Relaxed crystal structures

Sr24W7SbO48 (P-1), relaxed in r2SCANh:
{"group": "P-1", "cell": {"a": 11.601, "b": 11.609, "c": 11.617, "alpha": 62.12, "beta": 61.1, "gamma": 61.08}, "sites": [["Sr", "2i", 0.0955, 0.6449, 0.6249], ["Sr", "2i", 0.1055, 0.6211, 0.1418], ["Sr", "2i", 0.1059, 0.1197, 0.6434], ["Sr", "2i", 0.1065, 0.1423, 0.1197], ["Sr", "2i", 0.3003, 0.2039, 0.7583], ["Sr", "2i", 0.3001, 0.7046, 0.2572], ["Sr", "2i", 0.3016, 0.7553, 0.7034], ["Sr", "2i", 0.3031, 0.2582, 0.2036], ["Sr", "2i", 0.3314, 0.3599, 0.4205], ["Sr", "2i", 0.3313, 0.8583, 0.9198], ["Sr", "2i", 0.3315, 0.9236, 0.3585], ["Sr", "2i", 0.3319, 0.4207, 0.8612], ["W", "1a", 0, 0, 0], ["W", "1b", 0, 0, 0.5], ["W", "1c", 0, 0.5, 0], ["W", "1d", 0.5, 0, 0], ["W", "1e", 0.5, 0.5, 0], ["W", "1f", 0.5, 0, 0.5], ["W", "1g", 0, 0.5, 0.5], ["Sb", "1h", 0.5, 0.5, 0.5], ["O", "2i", 0.0993, 0.8675, 0.403], ["O", "2i", 0.0992, 0.9016, 0.8686], ["O", "2i", 0.0998, 0.3675, 0.9027], ["O", "2i", 0.102, 0.4023, 0.3673], ["O", "2i", 0.1049, 0.3486, 0.6222], ["O", "2i", 0.106, 0.1218, 0.3475], ["O", "2i", 0.1062, 0.621, 0.8495], ["O", "2i", 0.1059, 0.8487, 0.1214], ["O", "2i", 0.1363, 0.4159, 0.0881], ["O", "2i", 0.1365, 0.5865, 0.4188], ["O", "2i", 0.1382, 0.0854, 0.9163], ["O", "2i", 0.1377, 0.9182, 0.5852], ["O", "2i", 0.3463, 0.4224, 0.6281], ["O", "2i", 0.3515, 0.6793, 0.4683], ["O", "2i", 0.3531, 0.1253, 0.4211], ["O", "2i", 0.3531, 0.6253, 0.9211], ["O", "2i", 0.3531, 0.9217, 0.1271], ["O", "2i", 0.3563, 0.4663, 0.1746], ["O", "2i", 0.3569, 0.1749, 0.9648], ["O", "2i", 0.3569, 0.9637, 0.6746], ["O", "2i", 0.4961, 0.1527, 0.5303], ["O", "2i", 0.4978, 0.6538, 0.0267], ["O", "2i", 0.4985, 0.0295, 0.1519], ["O", "2i", 0.4998, 0.5254, 0.6573]]}

Sr3WO6 (P21/c), no spin, relaxed in r2SCANh:
{"group": "P2_1/c", "cell": {"a": 10.139, "b": 5.986, "c": 9.947, "beta": 109.68}, "sites": [["Sr", "4e", 0.1058, 0.022, 0.3685], ["Sr", "4e", 0.3008, 0.0521, 0.7631], ["Sr", "4e", 0.332, 0.5618, 0.6115], ["W", "2a", 0, 0, 0], ["W", "2d", 0.5, 0, 0.5], ["O", "4e", 0.0997, 0.034, 0.8697], ["O", "4e", 0.1061, 0.7267, 0.076], ["O", "4e", 0.1383, 0.1689, 0.1405], ["O", "4e", 0.3521, 0.7038, 0.9002], ["O", "4e", 0.3572, 0.2112, 0.4965], ["O", "4e", 0.4975, 0.6237, 0.1792]]}

Sr24NbW7O48 (P-1), relaxed in r2SCANh:
{"group": "P-1", "cell": {"a": 11.594, "b": 11.61, "c": 11.615, "alpha": 62.13, "beta": 61.12, "gamma": 61.12}, "sites": [["Sr", "2i", 0.1679, 0.079, 0.6398], ["Sr", "2i", 0.1683, 0.14, 0.0793], ["Sr", "2i", 0.1688, 0.5752, 0.1417], ["Sr", "2i", 0.1688, 0.642, 0.5797], ["Sr", "2i", 0.1968, 0.2414, 0.2966], ["Sr", "2i", 0.1979, 0.745, 0.7966], ["Sr", "2i", 0.199, 0.7956, 0.242], ["Sr", "2i", 0.2, 0.2963, 0.7413], ["Sr", "2i", 0.3937, 0.3577, 0.3802], ["Sr", "2i", 0.3939, 0.3808, 0.8563], ["Sr", "2i", 0.394, 0.8792, 0.3581], ["Sr", "2i", 0.4041, 0.8545, 0.8759], ["Nb", "1a", 0, 0, 0], ["W", "1b", 0, 0, 0.5], ["W", "1c", 0, 0.5, 0], ["W", "1d", 0.5, 0, 0], ["W", "1e", 0.5, 0.5, 0], ["W", "1f", 0.5, 0, 0.5], ["W", "1g", 0, 0.5, 0.5], ["W", "1h", 0.5, 0.5, 0.5], ["O", "2i", 0.0015, 0.47, 0.3484], ["O", "2i", 0.0006, 0.9741, 0.8423], ["O", "2i", 0.0024, 0.8465, 0.4724], ["O", "2i", 0.004, 0.3474, 0.9695], ["O", "2i", 0.1432, 0.035, 0.3253], ["O", "2i", 0.1427, 0.3249, 0.5361], ["O", "2i", 0.1427, 0.537, 0.8253], ["O", "2i", 0.1472, 0.3747, 0.0785], ["O", "2i", 0.1473, 0.5778, 0.3728], ["O", "2i", 0.1475, 0.8192, 0.0335], ["O", "2i", 0.1476, 0.8745, 0.578], ["O", "2i", 0.1542, 0.0777, 0.8718], ["O", "2i", 0.3615, 0.415, 0.5836], ["O", "2i", 0.362, 0.5824, 0.9148], ["O", "2i", 0.363, 0.084, 0.4127], ["O", "2i", 0.3627, 0.9141, 0.0811], ["O", "2i", 0.3934, 0.8795, 0.6515], ["O", "2i", 0.3942, 0.378, 0.1524], ["O", "2i", 0.3944, 0.6513, 0.3784], ["O", "2i", 0.3952, 0.1518, 0.878], ["O", "2i", 0.3986, 0.0974, 0.1328], ["O", "2i", 0.4012, 0.1331, 0.5964], ["O", "2i", 0.4008, 0.5985, 0.6313], ["O", "2i", 0.4014, 0.632, 0.0973]]}

Sr24VW7O48 (P-1), relaxed in r2SCANh:
{"group": "P-1", "cell": {"a": 11.551, "b": 11.57, "c": 11.572, "alpha": 62.25, "beta": 61.08, "gamma": 61.13}, "sites": [["Sr", "2i", 0.1034, 0.1405, 0.6248], ["Sr", "2i", 0.1039, 0.6216, 0.6422], ["Sr", "2i", 0.1047, 0.1213, 0.1374], ["Sr", "2i", 0.1058, 0.6445, 0.1213], ["Sr", "2i", 0.299, 0.7589, 0.2043], ["Sr", "2i", 0.3023, 0.2578, 0.704], ["Sr", "2i", 0.3025, 0.7031, 0.7554], ["Sr", "2i", 0.3028, 0.2023, 0.2571], ["Sr", "2i", 0.3262, 0.9211, 0.8612], ["Sr", "2i", 0.3314, 0.4203, 0.359], ["Sr", "2i", 0.3324, 0.3591, 0.9217], ["Sr", "2i", 0.3318, 0.8596, 0.4206], ["V", "1a", 0, 0, 0], ["W", "1b", 0, 0, 0.5], ["W", "1c", 0, 0.5, 0], ["W", "1d", 0.5, 0, 0], ["W", "1e", 0.5, 0.5, 0], ["W", "1f", 0.5, 0, 0.5], ["W", "1g", 0, 0.5, 0.5], ["W", "1h", 0.5, 0.5, 0.5], ["O", "2i", 0.1003, 0.8771, 0.8965], ["O", "2i", 0.1009, 0.3682, 0.4011], ["O", "2i", 0.101, 0.4023, 0.8671], ["O", "2i", 0.1015, 0.9026, 0.3667], ["O", "2i", 0.1043, 0.1223, 0.8564], ["O", "2i", 0.1059, 0.3481, 0.1214], ["O", "2i", 0.1056, 0.8483, 0.6222], ["O", "2i", 0.1066, 0.6222, 0.3492], ["O", "2i", 0.1307, 0.9137, 0.087], ["O", "2i", 0.1374, 0.0862, 0.4195], ["O", "2i", 0.1374, 0.4162, 0.5869], ["O", "2i", 0.1371, 0.5876, 0.9181], ["O", "2i", 0.3525, 0.9208, 0.6252], ["O", "2i", 0.353, 0.1275, 0.9211], ["O", "2i", 0.3533, 0.4203, 0.1256], ["O", "2i", 0.3532, 0.6264, 0.4207], ["O", "2i", 0.3552, 0.6745, 0.9652], ["O", "2i", 0.3553, 0.9681, 0.1753], ["O", "2i", 0.3559, 0.1749, 0.4666], ["O", "2i", 0.3558, 0.4681, 0.6756], ["O", "2i", 0.4963, 0.5294, 0.1535], ["O", "2i", 0.497, 0.0275, 0.6544], ["O", "2i", 0.4989, 0.8474, 0.9732], ["O", "2i", 0.4997, 0.6536, 0.5266]]}

Sr24W7PO48 (P-1), relaxed in r2SCANh:
{"group": "P-1", "cell": {"a": 11.561, "b": 11.548, "c": 11.488, "alpha": 62.28, "beta": 61.14, "gamma": 60.87}, "sites": [["Sr", "2i", 0.1011, 0.1328, 0.6358], ["Sr", "2i", 0.1013, 0.6246, 0.6404], ["Sr", "2i", 0.1061, 0.1283, 0.1239], ["Sr", "2i", 0.0996, 0.6499, 0.1228], ["Sr", "2i", 0.2945, 0.7604, 0.2021], ["Sr", "2i", 0.3042, 0.2573, 0.7018], ["Sr", "2i", 0.3027, 0.7019, 0.7542], ["Sr", "2i", 0.3012, 0.2012, 0.2581], ["Sr", "2i", 0.3244, 0.9216, 0.861], ["Sr", "2i", 0.3306, 0.419, 0.3593], ["Sr", "2i", 0.3335, 0.3609, 0.9211], ["Sr", "2i", 0.3314, 0.8607, 0.4183], ["P", "1a", 0, 0, 0], ["W", "1b", 0, 0, 0.5], ["W", "1c", 0, 0.5, 0], ["W", "1d", 0.5, 0, 0], ["W", "1e", 0.5, 0.5, 0], ["W", "1f", 0.5, 0, 0.5], ["W", "1g", 0, 0.5, 0.5], ["W", "1h", 0.5, 0.5, 0.5], ["O", "2i", 0.0951, 0.8928, 0.8994], ["O", "2i", 0.1034, 0.3697, 0.3987], ["O", "2i", 0.1043, 0.4021, 0.8663], ["O", "2i", 0.1039, 0.904, 0.3637], ["O", "2i", 0.0993, 0.1147, 0.8768], ["O", "2i", 0.1073, 0.3487, 0.1216], ["O", "2i", 0.1067, 0.848, 0.6232], ["O", "2i", 0.1064, 0.6236, 0.351], ["O", "2i", 0.1142, 0.9115, 0.089], ["O", "2i", 0.1345, 0.0879, 0.4228], ["O", "2i", 0.1355, 0.4153, 0.59], ["O", "2i", 0.1329, 0.5925, 0.9188], ["O", "2i", 0.3554, 0.9172, 0.6266], ["O", "2i", 0.3562, 0.1304, 0.9168], ["O", "2i", 0.3577, 0.416, 0.1253], ["O", "2i", 0.3566, 0.628, 0.4152], ["O", "2i", 0.3507, 0.6744, 0.9695], ["O", "2i", 0.3511, 0.9751, 0.1736], ["O", "2i", 0.3525, 0.1742, 0.4735], ["O", "2i", 0.3526, 0.4743, 0.6746], ["O", "2i", 0.4964, 0.5275, 0.1554], ["O", "2i", 0.4994, 0.0242, 0.656], ["O", "2i", 0.4955, 0.8475, 0.9755], ["O", "2i", 0.501, 0.6545, 0.5245]]}

Sr24TaW7O48 (P-1), relaxed in r2SCANh:
{"group": "P-1", "cell": {"a": 11.594, "b": 11.611, "c": 11.618, "alpha": 62.12, "beta": 61.12, "gamma": 61.12}, "sites": [["Sr", "2i", 0.1679, 0.0789, 0.6396], ["Sr", "2i", 0.1683, 0.1401, 0.0795], ["Sr", "2i", 0.1688, 0.5752, 0.1418], ["Sr", "2i", 0.1688, 0.642, 0.5798], ["Sr", "2i", 0.1968, 0.2414, 0.2966], ["Sr", "2i", 0.198, 0.7449, 0.7965], ["Sr", "2i", 0.1991, 0.7955, 0.2422], ["Sr", "2i", 0.1999, 0.2962, 0.7414], ["Sr", "2i", 0.3937, 0.3577, 0.3802], ["Sr", "2i", 0.3939, 0.3808, 0.8563], ["Sr", "2i", 0.3941, 0.8791, 0.3581], ["Sr", "2i", 0.4042, 0.8544, 0.8759], ["Ta", "1a", 0, 0, 0], ["W", "1b", 0, 0, 0.5], ["W", "1c", 0, 0.5, 0], ["W", "1d", 0.5, 0, 0], ["W", "1e", 0.5, 0.5, 0], ["W", "1f", 0.5, 0, 0.5], ["W", "1g", 0, 0.5, 0.5], ["W", "1h", 0.5, 0.5, 0.5], ["O", "2i", 0.0007, 0.9738, 0.8424], ["O", "2i", 0.0015, 0.47, 0.3484], ["O", "2i", 0.0025, 0.8465, 0.4724], ["O", "2i", 0.004, 0.3474, 0.9695], ["O", "2i", 0.1433, 0.0349, 0.3254], ["O", "2i", 0.1427, 0.3249, 0.5361], ["O", "2i", 0.1428, 0.5369, 0.8253], ["O", "2i", 0.1472, 0.3747, 0.0786], ["O", "2i", 0.1474, 0.5778, 0.3728], ["O", "2i", 0.1474, 0.8191, 0.0338], ["O", "2i", 0.1475, 0.8745, 0.5781], ["O", "2i", 0.1539, 0.0778, 0.8717], ["O", "2i", 0.3616, 0.4149, 0.5836], ["O", "2i", 0.362, 0.5823, 0.9149], ["O", "2i", 0.3631, 0.0839, 0.4126], ["O", "2i", 0.3627, 0.9141, 0.0811], ["O", "2i", 0.3934, 0.8795, 0.6515], ["O", "2i", 0.3942, 0.378, 0.1524], ["O", "2i", 0.3943, 0.6513, 0.3785], ["O", "2i", 0.3953, 0.1517, 0.8779], ["O", "2i", 0.3986, 0.0975, 0.1327], ["O", "2i", 0.4011, 0.133, 0.5964], ["O", "2i", 0.4008, 0.5985, 0.6313], ["O", "2i", 0.4014, 0.632, 0.0972]]}

Sr24W7TeO48 (P-1), relaxed in r2SCANh:
{"group": "P-1", "cell": {"a": 11.581, "b": 11.613, "c": 11.616, "alpha": 62.08, "beta": 61.04, "gamma": 61.02}, "sites": [["Sr", "2i", 0.1044, 0.6417, 0.6218], ["Sr", "2i", 0.1052, 0.6205, 0.1423], ["Sr", "2i", 0.1056, 0.1207, 0.6422], ["Sr", "2i", 0.1062, 0.1423, 0.1201], ["Sr", "2i", 0.2994, 0.7057, 0.2564], ["Sr", "2i", 0.3002, 0.7575, 0.7049], ["Sr", "2i", 0.3013, 0.2051, 0.7569], ["Sr", "2i", 0.3009, 0.2566, 0.2051], ["Sr", "2i", 0.3313, 0.3586, 0.4204], ["Sr", "2i", 0.3316, 0.4202, 0.8609], ["Sr", "2i", 0.332, 0.8591, 0.9199], ["Sr", "2i", 0.3324, 0.9199, 0.3591], ["W", "1a", 0, 0, 0], ["W", "1b", 0, 0, 0.5], ["W", "1c", 0, 0.5, 0], ["W", "1d", 0.5, 0, 0], ["W", "1e", 0.5, 0.5, 0], ["W", "1f", 0.5, 0, 0.5], ["W", "1g", 0, 0.5, 0.5], ["Te", "1h", 0.5, 0.5, 0.5], ["O", "2i", 0.1004, 0.4017, 0.3681], ["O", "2i", 0.1003, 0.8673, 0.4027], ["O", "2i", 0.0995, 0.9022, 0.868], ["O", "2i", 0.1009, 0.3687, 0.901], ["O", "2i", 0.1061, 0.1213, 0.348], ["O", "2i", 0.1061, 0.3486, 0.6218], ["O", "2i", 0.1057, 0.6219, 0.8497], ["O", "2i", 0.1063, 0.8482, 0.1213], ["O", "2i", 0.1372, 0.4163, 0.0869], ["O", "2i", 0.1375, 0.586, 0.4167], ["O", "2i", 0.1381, 0.0857, 0.9165], ["O", "2i", 0.1379, 0.9177, 0.5855], ["O", "2i", 0.3524, 0.1258, 0.4217], ["O", "2i", 0.3519, 0.4217, 0.6269], ["O", "2i", 0.3529, 0.6256, 0.9212], ["O", "2i", 0.3526, 0.9217, 0.126], ["O", "2i", 0.3551, 0.6751, 0.4659], ["O", "2i", 0.3566, 0.1751, 0.9655], ["O", "2i", 0.3566, 0.4655, 0.175], ["O", "2i", 0.3568, 0.9646, 0.675], ["O", "2i", 0.4973, 0.1527, 0.5288], ["O", "2i", 0.498, 0.0282, 0.1529], ["O", "2i", 0.4983, 0.5282, 0.6528], ["O", "2i", 0.4976, 0.6532, 0.0279]]}

Sr24W7MoO48 (P-1), relaxed in r2SCANh:
{"group": "P-1", "cell": {"a": 11.565, "b": 11.602, "c": 11.603, "alpha": 62.11, "beta": 61.07, "gamma": 61.07}, "sites": [["Sr", "2i", 0.168, 0.0792, 0.641], ["Sr", "2i", 0.1683, 0.1411, 0.0794], ["Sr", "2i", 0.1681, 0.5789, 0.1411], ["Sr", "2i", 0.1692, 0.6409, 0.5789], ["Sr", "2i", 0.1984, 0.7432, 0.7958], ["Sr", "2i", 0.1987, 0.2428, 0.2955], ["Sr", "2i", 0.199, 0.2949, 0.7429], ["Sr", "2i", 0.199, 0.795, 0.2427], ["Sr", "2i", 0.3943, 0.3583, 0.3796], ["Sr", "2i", 0.3944, 0.8789, 0.358], ["Sr", "2i", 0.3949, 0.3798, 0.8563], ["Sr", "2i", 0.3946, 0.8577, 0.8793], ["W", "1a", 0, 0, 0], ["W", "1b", 0, 0, 0.5], ["W", "1c", 0, 0.5, 0], ["W", "1d", 0.5, 0, 0], ["W", "1e", 0.5, 0.5, 0], ["W", "1f", 0.5, 0, 0.5], ["W", "1g", 0, 0.5, 0.5], ["Mo", "1h", 0.5, 0.5, 0.5], ["O", "2i", 0.0018, 0.4714, 0.3473], ["O", "2i", 0.0018, 0.9716, 0.8472], ["O", "2i", 0.0026, 0.3471, 0.971], ["O", "2i", 0.0025, 0.847, 0.4713], ["O", "2i", 0.1431, 0.0354, 0.3248], ["O", "2i", 0.143, 0.3246, 0.5354], ["O", "2i", 0.1432, 0.5358, 0.8247], ["O", "2i", 0.1429, 0.8245, 0.0351], ["O", "2i", 0.1479, 0.0778, 0.8739], ["O", "2i", 0.1476, 0.3742, 0.0782], ["O", "2i", 0.148, 0.5777, 0.3738], ["O", "2i", 0.1478, 0.8741, 0.5782], ["O", "2i", 0.3618, 0.0831, 0.4143], ["O", "2i", 0.3619, 0.583, 0.914], ["O", "2i", 0.3617, 0.9144, 0.0831], ["O", "2i", 0.3625, 0.4141, 0.5837], ["O", "2i", 0.3939, 0.1518, 0.8782], ["O", "2i", 0.394, 0.3784, 0.1519], ["O", "2i", 0.3936, 0.6513, 0.3778], ["O", "2i", 0.394, 0.8783, 0.6516], ["O", "2i", 0.4001, 0.098, 0.1321], ["O", "2i", 0.4001, 0.1322, 0.5979], ["O", "2i", 0.4002, 0.5984, 0.6307], ["O", "2i", 0.4001, 0.6322, 0.0978]]}

Sr24W7AsO48 (P-1), relaxed in r2SCANh:
{"group": "P-1", "cell": {"a": 11.548, "b": 11.565, "c": 11.575, "alpha": 61, "beta": 62.2, "gamma": 61.02}, "sites": [["Sr", "2i", 0.0801, 0.1682, 0.64], ["Sr", "2i", 0.1298, 0.6012, 0.6378], ["Sr", "2i", 0.1403, 0.1687, 0.081], ["Sr", "2i", 0.1409, 0.6035, 0.1226], ["Sr", "2i", 0.2043, 0.8023, 0.757], ["Sr", "2i", 0.2419, 0.1979, 0.2982], ["Sr", "2i", 0.2549, 0.8023, 0.2026], ["Sr", "2i", 0.2961, 0.2028, 0.7407], ["Sr", "2i", 0.3611, 0.8264, 0.4202], ["Sr", "2i", 0.3673, 0.3937, 0.3756], ["Sr", "2i", 0.3764, 0.3962, 0.8564], ["Sr", "2i", 0.4215, 0.833, 0.8599], ["W", "1a", 0, 0, 0], ["W", "1b", 0, 0, 0.5], ["W", "1c", 0, 0.5, 0], ["W", "1d", 0.5, 0, 0], ["W", "1e", 0.5, 0.5, 0], ["W", "1f", 0.5, 0, 0.5], ["W", "1g", 0, 0.5, 0.5], ["As", "1h", 0.5, 0.5, 0.5], ["O", "2i", 0.0256, 0.0003, 0.1538], ["O", "2i", 0.03, 0.1461, 0.3258], ["O", "2i", 0.079, 0.3637, 0.4133], ["O", "2i", 0.0811, 0.1456, 0.873], ["O", "2i", 0.089, 0.636, 0.915], ["O", "2i", 0.1, 0.3982, 0.131], ["O", "2i", 0.1231, 0.6055, 0.3482], ["O", "2i", 0.1258, 0.8546, 0.4184], ["O", "2i", 0.1339, 0.3969, 0.5973], ["O", "2i", 0.1494, 0.3926, 0.8781], ["O", "2i", 0.1552, 0.9979, 0.526], ["O", "2i", 0.1754, 0.8546, 0.9703], ["O", "2i", 0.3252, 0.1463, 0.5293], ["O", "2i", 0.3458, 0.004, 0.9712], ["O", "2i", 0.3644, 0.6029, 0.6202], ["O", "2i", 0.3667, 0.6026, 0.9026], ["O", "2i", 0.3742, 0.1449, 0.0817], ["O", "2i", 0.3783, 0.3937, 0.1513], ["O", "2i", 0.3956, 0.6, 0.3818], ["O", "2i", 0.4086, 0.3755, 0.5893], ["O", "2i", 0.4186, 0.6354, 0.0894], ["O", "2i", 0.4197, 0.8543, 0.6289], ["O", "2i", 0.4668, 0.8534, 0.1739], ["O", "2i", 0.474, 0.9975, 0.3476]]}

Sr24CrW7O48 (P-1), relaxed in r2SCANh:
{"group": "P-1", "cell": {"a": 11.541, "b": 11.546, "c": 11.559, "alpha": 62.24, "beta": 61.16, "gamma": 61.19}, "sites": [["Sr", "2i", 0.1019, 0.1191, 0.6515], ["Sr", "2i", 0.1029, 0.6425, 0.6223], ["Sr", "2i", 0.104, 0.6268, 0.139], ["Sr", "2i", 0.105, 0.1356, 0.1219], ["Sr", "2i", 0.2987, 0.2043, 0.7588], ["Sr", "2i", 0.3018, 0.7045, 0.2578], ["Sr", "2i", 0.3026, 0.2573, 0.2026], ["Sr", "2i", 0.3043, 0.7548, 0.7015], ["Sr", "2i", 0.3246, 0.8608, 0.9227], ["Sr", "2i", 0.3303, 0.3589, 0.4206], ["Sr", "2i", 0.3317, 0.4207, 0.8598], ["Sr", "2i", 0.3321, 0.9224, 0.3597], ["Cr", "1a", 0, 0, 0], ["W", "1b", 0, 0, 0.5], ["W", "1c", 0, 0.5, 0], ["W", "1d", 0.5, 0, 0], ["W", "1e", 0.5, 0.5, 0], ["W", "1f", 0.5, 0, 0.5], ["W", "1g", 0, 0.5, 0.5], ["W", "1h", 0.5, 0.5, 0.5], ["O", "2i", 0.0964, 0.9022, 0.8803], ["O", "2i", 0.101, 0.3659, 0.903], ["O", "2i", 0.1009, 0.402, 0.3675], ["O", "2i", 0.1012, 0.8664, 0.4033], ["O", "2i", 0.1049, 0.8569, 0.1218], ["O", "2i", 0.1065, 0.1212, 0.3475], ["O", "2i", 0.1062, 0.3483, 0.6227], ["O", "2i", 0.1061, 0.6225, 0.8483], ["O", "2i", 0.1279, 0.0866, 0.9149], ["O", "2i", 0.136, 0.9184, 0.5893], ["O", "2i", 0.137, 0.4194, 0.0865], ["O", "2i", 0.1375, 0.5868, 0.4172], ["O", "2i", 0.3524, 0.6253, 0.9204], ["O", "2i", 0.3525, 0.9216, 0.1276], ["O", "2i", 0.3532, 0.4203, 0.6267], ["O", "2i", 0.3536, 0.1246, 0.4204], ["O", "2i", 0.3555, 0.9638, 0.6754], ["O", "2i", 0.3556, 0.1754, 0.9676], ["O", "2i", 0.3561, 0.4669, 0.175], ["O", "2i", 0.3561, 0.6759, 0.4687], ["O", "2i", 0.4957, 0.1541, 0.5295], ["O", "2i", 0.4971, 0.6549, 0.027], ["O", "2i", 0.4983, 0.9731, 0.8476], ["O", "2i", 0.4996, 0.4739, 0.3463]]}

Sr24W7SeO48 (P-1), relaxed in r2SCANh:
{"group": "P-1", "cell": {"a": 11.548, "b": 11.56, "c": 11.568, "alpha": 61.05, "beta": 62.1, "gamma": 61.12}, "sites": [["Sr", "2i", 0.0806, 0.1687, 0.6398], ["Sr", "2i", 0.1302, 0.6019, 0.6359], ["Sr", "2i", 0.141, 0.1694, 0.0797], ["Sr", "2i", 0.1422, 0.6022, 0.1225], ["Sr", "2i", 0.2029, 0.8035, 0.7583], ["Sr", "2i", 0.2419, 0.1986, 0.297], ["Sr", "2i", 0.2545, 0.8028, 0.2031], ["Sr", "2i", 0.2964, 0.2032, 0.7401], ["Sr", "2i", 0.3603, 0.8272, 0.4203], ["Sr", "2i", 0.3667, 0.395, 0.3758], ["Sr", "2i", 0.3814, 0.3949, 0.8516], ["Sr", "2i", 0.4215, 0.8327, 0.8599], ["W", "1a", 0, 0, 0], ["W", "1b", 0, 0, 0.5], ["W", "1c", 0, 0.5, 0], ["W", "1d", 0.5, 0, 0], ["W", "1e", 0.5, 0.5, 0], ["W", "1f", 0.5, 0, 0.5], ["W", "1g", 0, 0.5, 0.5], ["Se", "1h", 0.5, 0.5, 0.5], ["O", "2i", 0.0261, 0.9998, 0.1539], ["O", "2i", 0.0314, 0.145, 0.3253], ["O", "2i", 0.0798, 0.3637, 0.413], ["O", "2i", 0.0819, 0.1451, 0.8728], ["O", "2i", 0.088, 0.6369, 0.9159], ["O", "2i", 0.0986, 0.3987, 0.1318], ["O", "2i", 0.1228, 0.6061, 0.3482], ["O", "2i", 0.126, 0.8536, 0.4195], ["O", "2i", 0.1339, 0.3977, 0.597], ["O", "2i", 0.1509, 0.3934, 0.8775], ["O", "2i", 0.1547, 0.9982, 0.5263], ["O", "2i", 0.175, 0.8546, 0.9695], ["O", "2i", 0.3257, 0.1463, 0.5303], ["O", "2i", 0.3461, 0.0046, 0.9701], ["O", "2i", 0.3658, 0.6013, 0.6185], ["O", "2i", 0.3675, 0.6017, 0.9019], ["O", "2i", 0.3747, 0.1462, 0.0799], ["O", "2i", 0.3784, 0.3932, 0.1514], ["O", "2i", 0.3987, 0.5972, 0.3828], ["O", "2i", 0.4106, 0.3748, 0.5887], ["O", "2i", 0.4169, 0.6355, 0.0899], ["O", "2i", 0.419, 0.8546, 0.6287], ["O", "2i", 0.4637, 0.8555, 0.1747], ["O", "2i", 0.4734, 0.9982, 0.3476]]}
